Relaxed crystal structures

NaBaBi (P63/mmc), relaxed in r2SCAN+rVV10:
{"group": "P6_3/mmc", "cell": {"a": 5.34, "c": 8.745}, "sites": [["Ba", "2a", 0, 0, 0], ["Na", "2d", "1/3", "2/3", 0.75], ["Bi", "2c", "1/3", "2/3", 0.25]]}

Na3Ba3Bi2Sb (P-62m), relaxed in r2SCAN+rVV10:
{"group": "P-62m", "cell": {"a": 8.567, "c": 5.098}, "sites": [["Ba", "3g", 0.5848, 0, 0.5], ["Na", "3f", 0.2375, 0, 0], ["Bi", "2c", "1/3", "2/3", 0], ["Sb", "1b", 0, 0, 0.5]]}

Li3AcBi2 (P-3m1), relaxed in r2SCAN+rVV10:
{"group": "P-3m1", "cell": {"a": 4.78, "c": 7.782}, "sites": [["Ac", "1a", 0, 0, 0], ["Li", "1b", 0, 0, 0.5], ["Li", "2d", "1/3", "2/3", 0.6379], ["Bi", "2d", "1/3", "2/3", 0.2645]]}

Na3YBi2 (P-3m1), relaxed in r2SCAN+rVV10:
{"group": "P-3m1", "cell": {"a": 5.004, "c": 7.608}, "sites": [["Y", "1a", 0, 0, 0], ["Na", "1b", 0, 0, 0.5], ["Na", "2d", "1/3", "2/3", 0.6652], ["Bi", "2d", "1/3", "2/3", 0.2166]]}
